Relaxed crystal structures

SiAs2 (Pbam), relaxed in r2SCAN+D4:
{"group": "Pbam", "cell": {"a": 10.224, "b": 15.096, "c": 3.645}, "sites": [["Si", "4g", 0.0913, 0.1481, 0], ["Si", "4h", 0.1904, 0.7646, 0.5], ["As", "4g", 0.1675, 0.2953, 0], ["As", "4g", 0.23, 0.5467, 0], ["As", "4h", 0.0464, 0.8882, 0.5], ["As", "4h", 0.101, 0.6149, 0.5]]}

SiAs2 (Pbam), relaxed in optB86b-vdW:
{"group": "Pbam", "cell": {"a": 10.1, "b": 14.862, "c": 3.682}, "sites": [["Si", "4g", 0.0856, 0.1428, 0], ["Si", "4h", 0.1973, 0.7647, 0.5], ["As", "4g", 0.1564, 0.295, 0], ["As", "4g", 0.2299, 0.5409, 0], ["As", "4h", 0.0556, 0.8945, 0.5], ["As", "4h", 0.0996, 0.6134, 0.5]]}

CdAs2 (I4122), relaxed in r2SCAN+D4:
{"group": "I4_122", "cell": {"a": 7.991, "c": 4.695}, "sites": [["Cd", "4a", 0, 0, 0], ["As", "8f", 0.4392, 0.25, 0.125]]}

Y2Te3 (Fddd), relaxed in r2SCAN+D4:
{"group": "Fddd", "origin": 2, "cell": {"a": 8.711, "b": 12.283, "c": 26.075}, "sites": [["Y", "16g", 0.125, 0.125, 0.042], ["Y", "16g", 0.125, 0.125, 0.3757], ["Te", "16e", 0.376, 0.125, 0.125], ["Te", "32h", 0.1233, 0.3751, 0.2078]]}

SiAs2 (Pnma), relaxed in r2SCAN+D4:
{"group": "Pnma", "cell": {"a": 10.497, "b": 3.636, "c": 14.776}, "sites": [["Si", "4c", 0.1219, 0.25, 0.1547], ["Si", "4c", 0.3386, 0.75, 0.2684], ["As", "4c", 0.2018, 0.25, 0.3041], ["As", "4c", 0.2913, 0.25, 0.0475], ["As", "4c", 0.9907, 0.75, 0.1131], ["As", "4c", 0.4197, 0.75, 0.1147]]}
